Relaxed structures from a DFT study of interstitial H at the coincidence interface of B20 CoSi(001) with Ti-terminated TiN(111)

They can include metastable forms and reference structures, such as a clean host or a free molecule. Learned potentials proposed many of the starting structures, and made any amorphous part.

A periodic cell (Co72HN45Si72Ti60), relaxed in r2SCAN with the first 54 atoms held:
250
Lattice="8.7644 0 0 -4.3822 13.1466 0 -0.7296 0.1152 23.0593" pbc="T T T"
N 1.45 0.997 18.618
N 7.294 0.954 18.637
N 2.917 3.534 18.581
N 0.014 3.611 18.566
N 5.823 3.569 18.634
N -1.472 6.168 18.585
N 1.44 6.208 18.599
N 4.365 6.162 18.616
N 4.38 0.949 18.683
N -2.945 8.817 18.679
N -0.006 8.824 18.674
N 2.901 8.774 18.662
N -1.475 11.44 18.699
N -4.361 11.509 18.673
N 1.457 11.472 18.734
Ti 2.895 5.268 19.647
Ti -1.435 2.768 19.661
Ti -1.472 7.897 19.737
Ti 2.973 10.552 19.706
Ti 0.004 0.122 19.779
Ti 2.877 0.099 19.753
Ti 4.371 2.693 19.843
Ti 1.453 2.789 19.82
Ti 5.835 5.296 19.815
Ti -0.015 5.352 19.8
Ti 4.337 7.865 19.83
Ti -2.953 10.542 19.849
Ti 1.444 7.903 19.906
Ti -0.01 10.596 19.942
Ti 1.472 13.241 19.915
Co -0.924 4.048 21.729
Co 3.558 4.154 21.725
Si 2.731 1.835 21.796
Si -1.687 6.347 21.818
Si 2.69 6.474 21.803
Si 6.923 1.785 21.872
Co -0.784 8.612 21.863
Co 3.519 8.699 21.856
Co -0.718 12.825 21.891
Co 3.406 12.785 21.879
Si -1.666 10.73 22
Si 2.469 10.727 22.034
Si 1.313 4.169 22.196
Si -3.056 12.839 22.184
Si 5.69 4.057 22.405
Si -3.041 8.518 22.393
Co 0.435 1.923 22.494
Co 0.453 6.366 22.608
Co 4.849 6.366 22.59
Si 1.326 8.508 22.609
Co 4.795 1.92 22.721
Co -3.926 10.729 22.677
Si 1.307 12.811 22.71
Co 0.402 10.696 22.89
Co -1.034 5.251 0.845
Co 3.33 5.257 0.804
Co 3.307 0.835 0.853
Co 7.759 0.876 0.944
Si -0.133 3.1 0.878
Si 4.186 3.122 0.888
Si -0.161 7.493 0.948
Si 4.245 7.513 0.933
Co -1.064 9.611 0.974
Co 3.348 9.647 1.015
Si 4.251 11.866 1.022
Si -0.198 11.883 1.052
Si 1.206 0.91 1.695
Si 1.209 5.282 1.671
Si 5.584 5.29 1.667
Si 5.569 0.921 1.778
Co 2.076 3.041 1.761
Co 6.478 3.052 1.78
Co -2.304 7.434 1.807
Co 2.09 7.43 1.811
Si -3.181 9.68 1.772
Si 1.2 9.664 1.863
Co -2.312 11.82 1.872
Co 2.088 11.825 1.905
Co -0.116 3.974 3.037
Co 4.26 3.977 3.03
Si 3.374 1.737 3.118
Si 7.777 1.744 3.14
Si -0.991 6.103 3.099
Si 3.397 6.108 3.093
Co -0.131 8.338 3.114
Co 4.265 8.352 3.106
Co -0.129 12.754 3.141
Co 4.271 12.756 3.134
Si -1.003 10.497 3.195
Si 3.402 10.508 3.209
Si 2.015 3.921 3.898
Si 6.403 3.924 3.906
Co 1.151 1.779 3.998
Co 5.524 1.78 3.998
Co 1.144 6.161 3.969
Co 5.527 6.159 3.966
Si -2.359 8.303 3.96
Si 2.026 8.3 3.968
Si -2.373 12.69 3.991
Si 2.016 12.692 4.008
Co -3.232 10.547 4.053
Co 1.141 10.549 4.06
Co -1.043 5.24 5.242
Co 3.331 5.239 5.229
Co 3.328 0.861 5.289
Co 7.725 0.865 5.294
Si -0.178 3.098 5.299
Si 4.2 3.097 5.28
Si -0.173 7.481 5.333
Si 4.218 7.489 5.321
Co -1.053 9.627 5.325
Co 3.336 9.628 5.324
Si -0.181 11.863 5.385
Si 4.211 11.869 5.387
Co 2.06 3.035 6.148
Si 1.186 5.289 6.095
Si 5.589 5.28 6.084
Si 1.181 0.904 6.169
Si 5.581 0.899 6.153
Co 6.459 3.032 6.155
Co -2.314 7.436 6.185
Co 2.058 7.448 6.178
Si -3.182 9.68 6.195
Si 1.194 9.683 6.194
Co 2.073 11.816 6.25
Co -2.321 11.813 6.257
Co -0.129 3.967 7.42
Co 4.274 3.963 7.385
Si 3.385 6.123 7.429
Si 3.372 1.722 7.51
Si -1.001 6.106 7.521
Co -0.124 8.351 7.484
Co 4.27 8.358 7.48
Co -0.105 12.738 7.506
Co 4.258 12.748 7.527
Si 7.771 1.73 7.596
Si -1.002 10.498 7.614
Si 3.392 10.508 7.616
Si 1.987 3.904 8.235
Co 5.56 1.766 8.35
Si 6.433 3.92 8.273
Co 5.53 6.139 8.285
Co 1.115 6.168 8.315
Si 2.017 8.289 8.344
Co 1.107 1.806 8.436
Si -2.345 8.271 8.358
Co 1.142 10.545 8.433
Si -2.399 12.668 8.398
Si 2.049 12.688 8.415
Co -3.255 10.536 8.486
Co 3.313 5.206 9.462
Co 3.317 0.839 9.625
Si 4.217 3.093 9.638
Co -1.022 5.173 9.678
Si 4.229 7.394 9.737
Co -1.024 9.544 9.744
Co 3.345 9.546 9.732
Co 7.723 0.834 9.864
Si -0.173 11.854 9.937
Si -0.144 7.383 9.957
Si -0.149 3.06 10.156
Si 4.215 11.743 10.153
Si 1.239 5.154 10.348
Si 5.377 5.174 10.329
Si 5.438 0.968 10.481
Co 2.194 3.075 10.457
Co 6.314 3.114 10.48
Co -2.339 7.207 10.508
Co 2.101 7.267 10.479
Si -3.158 9.445 10.55
Si 1.166 9.576 10.507
Si 1.259 0.926 10.557
Co -2.301 11.758 10.624
Co 1.974 11.855 10.626
H 2.911 8.908 11.797
Ti 4.392 2.693 12.436
Ti 2.91 5.334 12.413
Ti 4.371 8.028 12.436
Ti 2.912 0.086 12.509
Ti -0.028 5.408 12.504
Ti -1.498 8.059 12.535
Ti -0.006 10.632 12.546
Ti -4.393 13.139 12.539
Ti 1.416 2.686 12.597
Ti 7.311 2.668 12.582
Ti 1.466 8.046 12.619
Ti 2.911 10.578 12.579
Ti 5.899 5.385 12.654
Ti -2.945 10.658 12.712
Ti 1.493 13.163 12.7
N 4.384 4.459 13.626
N -0.013 1.788 13.736
N 2.923 1.833 13.666
N 5.836 1.83 13.721
N -1.439 4.425 13.68
N 1.451 4.491 13.655
N -0.022 7.12 13.691
N 2.923 7.106 13.689
N 5.832 7.155 13.714
N -1.475 9.764 13.739
N -0.014 12.364 13.723
N 4.365 9.723 13.775
N 1.457 9.764 13.788
N 2.933 12.327 13.8
N -2.922 12.396 13.771
Ti 1.46 0.96 14.93
Ti 4.366 0.967 14.94
Ti -0.015 3.605 14.92
Ti 2.935 3.6 14.851
Ti 5.83 3.568 14.887
Ti -1.463 6.212 14.902
Ti 1.457 6.206 14.866
Ti 4.363 6.206 14.873
Ti -2.926 8.843 14.949
Ti -0.027 8.857 14.945
Ti 7.313 0.949 14.958
Ti 2.923 8.844 14.975
Ti -1.442 11.487 14.961
Ti 1.438 11.466 14.971
Ti 4.365 11.496 15.002
N 4.373 2.708 16.147
N -0.004 5.349 16.145
N 2.917 5.339 16.122
N 5.828 5.341 16.144
N -0.002 0.081 16.204
N 1.468 2.717 16.151
N 7.291 2.711 16.156
N -1.472 7.963 16.184
N 1.445 7.97 16.187
N 4.374 7.959 16.18
N -2.922 10.591 16.221
N -0.011 10.59 16.226
N 2.91 10.583 16.22
N -1.455 13.22 16.199
N 1.443 13.219 16.214
Ti 0.008 1.827 17.403
Ti 2.917 1.833 17.415
Ti 5.825 1.818 17.421
Ti 1.444 4.445 17.354
Ti 4.392 4.442 17.398
Ti -1.48 4.471 17.401
Ti 0 7.085 17.414
Ti 2.906 7.09 17.418
Ti 5.817 7.08 17.424
Ti -2.93 12.33 17.431
Ti -1.466 9.727 17.485
Ti 1.437 9.72 17.486
Ti 4.376 9.71 17.472
Ti 0.006 12.332 17.506
Ti 2.906 12.356 17.472

A periodic cell (Co72HN45Si72Ti60), relaxed in r2SCAN with the first 54 atoms held:
250
Lattice="8.7644 0 0 -4.3822 13.1466 0 -0.7296 0.1152 23.0593" pbc="T T T"
N 1.45 0.997 18.618
N 7.294 0.954 18.637
N 2.917 3.534 18.581
N 0.014 3.611 18.566
N 5.823 3.569 18.634
N -1.472 6.168 18.585
N 1.44 6.208 18.599
N 4.365 6.162 18.616
N 4.38 0.949 18.683
N -2.945 8.817 18.679
N -0.006 8.824 18.674
N 2.901 8.774 18.662
N -1.475 11.44 18.699
N -4.361 11.509 18.673
N 1.457 11.472 18.734
Ti 2.895 5.268 19.647
Ti -1.435 2.768 19.661
Ti -1.472 7.897 19.737
Ti 2.973 10.552 19.706
Ti 0.004 0.122 19.779
Ti 2.877 0.099 19.753
Ti 4.371 2.693 19.843
Ti 1.453 2.789 19.82
Ti 5.835 5.296 19.815
Ti -0.015 5.352 19.8
Ti 4.337 7.865 19.83
Ti -2.953 10.542 19.849
Ti 1.444 7.903 19.906
Ti -0.01 10.596 19.942
Ti 1.472 13.241 19.915
Co -0.924 4.048 21.729
Co 3.558 4.154 21.725
Si 2.731 1.835 21.796
Si -1.687 6.347 21.818
Si 2.69 6.474 21.803
Si 6.923 1.785 21.872
Co -0.784 8.612 21.863
Co 3.519 8.699 21.856
Co -0.718 12.825 21.891
Co 3.406 12.785 21.879
Si -1.666 10.73 22
Si 2.469 10.727 22.034
Si 1.313 4.169 22.196
Si -3.056 12.839 22.184
Si 5.69 4.057 22.405
Si -3.041 8.518 22.393
Co 0.435 1.923 22.494
Co 0.453 6.366 22.608
Co 4.849 6.366 22.59
Si 1.326 8.508 22.609
Co 4.795 1.92 22.721
Co -3.926 10.729 22.677
Si 1.307 12.811 22.71
Co 0.402 10.696 22.89
Co -1.031 5.254 0.844
Co 3.333 5.261 0.803
Co 3.31 0.839 0.853
Co 7.762 0.879 0.943
Si -0.13 3.104 0.877
Si 4.189 3.126 0.887
Si -0.158 7.498 0.947
Si 4.249 7.518 0.931
Co -1.061 9.615 0.973
Co 3.351 9.651 1.013
Si 4.254 11.871 1.021
Si -0.194 11.888 1.051
Si 1.21 0.917 1.694
Si 1.214 5.288 1.67
Si 5.588 5.296 1.665
Si 5.574 0.927 1.778
Co 2.08 3.048 1.76
Co 6.482 3.058 1.779
Co -2.3 7.44 1.804
Co 2.094 7.437 1.809
Si -3.177 9.687 1.77
Si 1.205 9.671 1.862
Co -2.308 11.828 1.87
Co 2.092 11.833 1.903
Co -0.109 3.982 3.036
Co 4.266 3.985 3.028
Si 3.38 1.747 3.116
Si 7.784 1.754 3.138
Si -0.984 6.112 3.096
Si 3.403 6.116 3.089
Co -0.124 8.347 3.11
Co 4.272 8.361 3.102
Co -0.123 12.764 3.139
Co 4.278 12.766 3.132
Si -0.995 10.508 3.191
Si 3.409 10.519 3.204
Si 2.022 3.932 3.897
Si 6.411 3.934 3.904
Co 1.158 1.791 3.996
Co 5.531 1.791 3.996
Co 1.151 6.173 3.965
Co 5.535 6.169 3.959
Si -2.35 8.316 3.955
Si 2.033 8.313 3.964
Co -3.224 10.562 4.047
Si -2.365 12.704 3.99
Si 2.024 12.705 4.006
Co 1.148 10.563 4.055
Co -1.032 5.253 5.238
Co 3.339 5.252 5.223
Co 3.336 0.875 5.29
Co 7.735 0.88 5.293
Si -0.168 3.112 5.298
Si 4.209 3.109 5.278
Si -0.164 7.497 5.328
Si 4.228 7.503 5.309
Co -1.041 9.644 5.32
Co 3.343 9.646 5.317
Si -0.172 11.879 5.385
Si 4.222 11.885 5.384
Co 2.069 3.051 6.149
Si 1.195 5.306 6.095
Si 5.6 5.294 6.075
Si 1.191 0.921 6.169
Si 5.59 0.916 6.154
Co 6.469 3.047 6.153
Co -2.302 7.453 6.176
Co 2.068 7.466 6.173
Si -3.165 9.703 6.185
Si 1.202 9.706 6.188
Co 2.081 11.836 6.248
Co -2.309 11.831 6.259
Co -0.117 3.985 7.418
Co 4.285 3.977 7.379
Si 3.397 6.137 7.413
Si 3.382 1.739 7.514
Si -0.986 6.126 7.516
Co -0.115 8.375 7.475
Co 4.287 8.384 7.454
Co -0.093 12.756 7.51
Co 4.271 12.768 7.526
Si 7.784 1.751 7.596
Si -0.988 10.518 7.623
Si 3.407 10.534 7.604
Si 1.993 3.92 8.237
Si 6.446 3.941 8.271
Co 1.125 6.203 8.319
Co 5.548 6.154 8.261
Si -2.322 8.3 8.348
Si 2.027 8.332 8.317
Co 1.119 1.825 8.44
Co 5.571 1.788 8.351
Co 1.155 10.565 8.441
Si -2.383 12.688 8.402
Si 2.061 12.71 8.414
Co -3.238 10.556 8.479
Co 3.322 5.224 9.441
Co 3.334 0.858 9.634
Si 4.227 3.117 9.643
Si 4.263 7.455 9.647
Co -1.011 5.202 9.679
Co 3.375 9.581 9.71
Co -1.001 9.561 9.765
Co 7.738 0.859 9.858
Si -0.138 7.41 9.969
Si -0.154 11.867 9.951
Si 4.233 11.767 10.144
Si -0.139 3.088 10.175
Si 5.377 5.212 10.319
Si 1.251 5.187 10.352
Co 2.147 7.322 10.412
Si 5.463 0.997 10.484
Co 2.202 3.096 10.462
Co 6.322 3.15 10.478
Co -2.353 7.239 10.492
Si -3.17 9.461 10.55
Si 1.242 9.577 10.53
Si 1.271 0.942 10.558
Co -2.288 11.768 10.628
Co 1.998 11.877 10.625
H 2.993 7.065 11.638
Ti 4.388 2.682 12.44
Ti 2.906 5.31 12.421
Ti 2.909 0.08 12.514
Ti -0.032 5.381 12.515
Ti 4.393 8.025 12.483
Ti -1.498 8.056 12.53
Ti -0.004 10.622 12.537
Ti -4.393 13.137 12.531
Ti 1.414 2.674 12.601
Ti 7.306 2.655 12.579
Ti 1.448 8.026 12.636
Ti 2.912 10.573 12.563
Ti 5.888 5.372 12.653
Ti -2.941 10.655 12.711
Ti 1.487 13.155 12.695
N 4.38 4.448 13.63
N -0.017 1.78 13.737
N 2.922 1.827 13.671
N 5.832 1.82 13.723
N -1.445 4.414 13.682
N 1.442 4.478 13.666
N -0.024 7.109 13.687
N 5.829 7.149 13.707
N -1.474 9.759 13.741
N -0.017 12.354 13.723
N 2.91 7.113 13.758
N 4.362 9.719 13.767
N 1.453 9.755 13.777
N 2.931 12.31 13.79
N -2.923 12.391 13.772
Ti 1.456 0.952 14.932
Ti 4.365 0.959 14.941
Ti -0.024 3.594 14.924
Ti 2.933 3.592 14.857
Ti 5.827 3.56 14.888
Ti -1.47 6.215 14.904
Ti 1.452 6.198 14.875
Ti 4.357 6.206 14.884
Ti -0.025 8.848 14.942
Ti 7.31 0.942 14.956
Ti -2.933 8.841 14.95
Ti 2.917 8.846 14.958
Ti -1.443 11.483 14.962
Ti 1.437 11.452 14.964
Ti 4.363 11.483 14.993
N 4.372 2.703 16.149
N -0.009 5.346 16.147
N 2.915 5.333 16.13
N 5.828 5.337 16.146
N 1.465 2.711 16.154
N 7.288 2.703 16.158
N -1.475 7.962 16.186
N 1.442 7.969 16.188
N 4.372 7.959 16.182
N -2.924 10.59 16.223
N -0.012 10.586 16.227
N 2.909 10.58 16.217
N -4.387 13.222 16.203
N -1.456 13.215 16.2
N 1.442 13.212 16.212
Ti 0.007 1.824 17.404
Ti 2.915 1.83 17.416
Ti 5.825 1.816 17.421
Ti 1.443 4.443 17.357
Ti 4.391 4.44 17.401
Ti -1.481 4.469 17.402
Ti -0.004 7.084 17.421
Ti 2.905 7.09 17.418
Ti 5.818 7.078 17.428
Ti -2.931 12.328 17.431
Ti -1.467 9.725 17.485
Ti 1.435 9.721 17.488
Ti 4.376 9.708 17.472
Ti 0.005 12.331 17.506
Ti 2.906 12.355 17.47

A slab (Co72HN45Si72Ti60, net moment 8.3 μB), relaxed in r2SCAN with the first 54 atoms held:
250
Lattice="8.7644 0 0 -4.3822 13.1466 0 0 0 34.04" pbc="T T F"
N 2.917 3.534 12.516
N 0.014 3.611 12.501
N -1.472 6.168 12.519
N 1.44 6.208 12.533
N 4.38 0.949 12.618
N 1.45 0.997 12.553
N 7.294 0.954 12.572
N 5.823 3.569 12.569
N 4.365 6.162 12.551
N -0.006 8.824 12.609
N 2.901 8.774 12.597
N 5.819 8.817 12.614
N -1.475 11.44 12.634
N 4.403 11.509 12.608
N 1.457 11.472 12.668
Ti 7.329 2.768 13.596
Ti 2.895 5.268 13.582
Ti 2.973 10.552 13.641
Ti 0.004 0.122 13.714
Ti 2.877 0.099 13.688
Ti -0.015 5.352 13.735
Ti -1.472 7.897 13.672
Ti 5.854 0.094 13.85
Ti 4.371 2.693 13.777
Ti 1.453 2.789 13.754
Ti 5.835 5.296 13.75
Ti 1.444 7.903 13.841
Ti 4.337 7.865 13.765
Ti -2.953 10.542 13.784
Ti -0.01 10.596 13.877
Si 2.731 1.835 15.731
Co -0.924 4.048 15.664
Co 3.558 4.154 15.66
Si 2.69 6.474 15.738
Si 6.923 1.785 15.807
Si -1.687 6.347 15.753
Co -0.784 8.612 15.798
Co 3.519 8.699 15.791
Co -0.718 12.825 15.825
Co 3.406 12.785 15.813
Si -1.666 10.73 15.935
Si 2.469 10.727 15.968
Si 1.313 4.169 16.13
Si -3.056 12.839 16.119
Si 5.69 4.057 16.34
Si 5.723 8.518 16.328
Co 0.435 1.923 16.429
Co 0.453 6.366 16.543
Co 4.849 6.366 16.525
Si 1.326 8.508 16.544
Co 4.838 10.729 16.612
Si 1.307 12.811 16.645
Co 4.795 1.92 16.656
Co 0.402 10.696 16.824
H -1.471 6.265 5.516
Ti -0.01 0.08 6.522
Ti 2.912 0.081 6.523
Ti 5.834 0.082 6.525
Ti 1.448 2.719 6.506
Ti 4.376 2.717 6.508
Ti 7.296 2.712 6.511
Ti -0.022 5.364 6.507
Ti 2.911 5.357 6.509
Ti 5.846 5.366 6.51
Ti -1.47 7.976 6.52
Ti 1.454 8.001 6.52
Ti 4.368 8.001 6.52
Ti -2.929 10.603 6.535
Ti -0.012 10.602 6.537
Ti 2.913 10.61 6.536
N -0.01 1.831 7.635
N 2.916 1.834 7.634
N 5.833 1.831 7.638
N -1.472 4.467 7.624
N 1.462 4.463 7.624
N 4.365 4.463 7.623
N -0.009 7.106 7.64
N 2.912 7.105 7.637
N 5.831 7.107 7.641
N -1.47 9.74 7.663
N 1.451 9.732 7.665
N 4.371 9.73 7.663
N -2.927 12.349 7.656
N -0.01 12.349 7.658
N 2.91 12.35 7.658
Ti -0.012 3.585 8.833
Ti 2.917 3.583 8.836
Ti 5.831 3.578 8.835
Ti 1.453 6.21 8.831
Ti 4.37 6.207 8.838
Ti 4.373 0.946 8.861
Ti 7.293 0.949 8.858
Ti 1.453 0.953 8.852
Ti -1.472 6.214 8.854
Ti -2.926 8.848 8.872
Ti -0.014 8.846 8.872
Ti 2.909 8.843 8.876
Ti -1.464 11.473 8.885
Ti 1.45 11.47 8.882
Ti 4.373 11.472 8.874
N -0.009 0.074 10.124
N 2.921 0.063 10.126
N 5.829 0.068 10.136
N 1.456 2.704 10.092
N 4.378 2.698 10.097
N 7.291 2.705 10.093
N -0.009 5.345 10.092
N 2.915 5.334 10.084
N 5.83 5.336 10.092
N -1.475 7.966 10.121
N 1.447 7.971 10.123
N 4.373 7.966 10.117
N -2.929 10.591 10.14
N 2.908 10.589 10.141
N -0.009 10.59 10.152
Ti 0.005 1.829 11.338
Ti 1.438 4.447 11.306
Ti 4.393 4.442 11.346
Ti -1.482 4.471 11.341
Ti 2.917 1.824 11.354
Ti 5.828 1.813 11.357
Ti -0.003 7.092 11.363
Ti 2.906 7.094 11.361
Ti 5.818 7.078 11.369
Ti -1.464 9.723 11.417
Ti 1.437 9.722 11.421
Ti 4.372 9.714 11.395
Ti -2.937 12.326 11.366
Ti 0.008 12.327 11.438
Ti 2.908 12.355 11.401
Co 2.559 0.958 17.848
Co -1.782 5.374 17.844
Co 2.593 5.376 17.804
Co 7.019 0.998 17.944
Si -0.875 3.223 17.88
Si 3.455 3.244 17.884
Si -0.892 7.61 17.942
Si 3.506 7.627 17.928
Co -1.811 9.732 17.966
Co 2.615 9.761 18.011
Si -0.923 12.005 18.041
Si 3.509 11.985 18.012
Si 0.465 1.039 18.705
Si 0.474 5.404 18.676
Si 4.842 5.405 18.677
Si 4.835 1.047 18.78
Co 1.345 3.16 18.759
Co 5.74 3.175 18.788
Co 1.358 7.539 18.812
Co 5.729 7.533 18.801
Si 4.842 9.793 18.774
Si 0.469 9.78 18.858
Co -3.042 11.93 18.859
Co 1.355 11.947 18.903
Co -0.843 4.101 20.045
Co 3.521 4.099 20.038
Si 2.643 1.868 20.125
Si 7.047 1.875 20.143
Si -1.723 6.219 20.119
Si 2.663 6.223 20.113
Co -0.863 8.45 20.109
Co 3.536 8.457 20.106
Co -0.87 12.882 20.125
Co 3.545 12.879 20.124
Si -1.733 10.612 20.186
Si 2.669 10.622 20.197
Si 1.29 4.048 20.925
Si 5.669 4.051 20.927
Co 0.422 1.917 21.005
Co 4.791 1.917 21.004
Co 0.418 6.274 20.99
Co 4.796 6.272 20.985
Si 1.294 8.407 20.974
Si 5.672 8.41 20.965
Co 0.41 10.665 21.047
Co 4.801 10.666 21.037
Si -3.101 12.819 20.985
Si 1.281 12.822 20.998
Co 2.601 0.998 22.291
Co 6.987 0.998 22.29
Si -0.902 3.233 22.324
Si 3.475 3.233 22.323
Co -1.778 5.36 22.272
Co 2.604 5.361 22.271
Si -0.902 7.592 22.341
Si 3.484 7.593 22.34
Co -1.782 9.737 22.307
Co 2.604 9.738 22.307
Si -0.91 11.993 22.36
Si 3.48 11.994 22.358
Si 0.468 5.412 23.137
Si 4.849 5.412 23.137
Si 0.464 1.042 23.152
Si 4.845 1.044 23.153
Co 1.336 3.181 23.198
Co 5.718 3.181 23.195
Co 1.336 7.551 23.21
Co 5.717 7.551 23.209
Si 0.468 9.793 23.169
Si 4.85 9.793 23.166
Co -3.048 11.945 23.223
Co 1.335 11.945 23.222
Co -0.844 4.105 24.475
Co 3.537 4.106 24.474
Si -1.734 6.238 24.548
Si 2.648 6.239 24.548
Co -0.844 8.48 24.488
Co 3.538 8.481 24.488
Co -0.845 12.875 24.491
Co 3.538 12.874 24.491
Si 2.645 1.867 24.553
Si 7.028 1.867 24.552
Si -1.735 10.624 24.563
Si 2.648 10.625 24.563
Co 0.399 1.89 25.377
Co 4.781 1.89 25.376
Si 1.28 4.041 25.362
Si 5.662 4.041 25.36
Co 0.4 6.265 25.373
Co 4.782 6.265 25.372
Si 1.282 8.418 25.371
Si 5.664 8.418 25.371
Co 0.399 10.649 25.385
Co 4.782 10.649 25.386
Si -3.103 12.807 25.375
Si 1.28 12.807 25.375
Co 2.64 0.957 26.657
Co 7.022 0.958 26.656
Co -1.741 5.334 26.65
Co 2.641 5.334 26.65
Co -1.741 9.716 26.661
Co 2.641 9.716 26.661
Si -0.87 3.192 26.917
Si 3.513 3.192 26.917
Si -0.869 7.568 26.918
Si 3.514 7.568 26.918
Si -0.871 11.956 26.923
Si 3.511 11.956 26.922
Si 0.498 0.959 27.541
Si 4.88 0.959 27.541
Co 1.319 3.132 27.491
Co 5.701 3.132 27.49
Si 0.499 5.338 27.535
Si 4.881 5.337 27.535
Co 1.319 7.509 27.494
Co 5.702 7.509 27.494
Si 0.499 9.717 27.545
Si 4.882 9.717 27.545
Co -3.065 11.895 27.499
Co 1.317 11.895 27.498
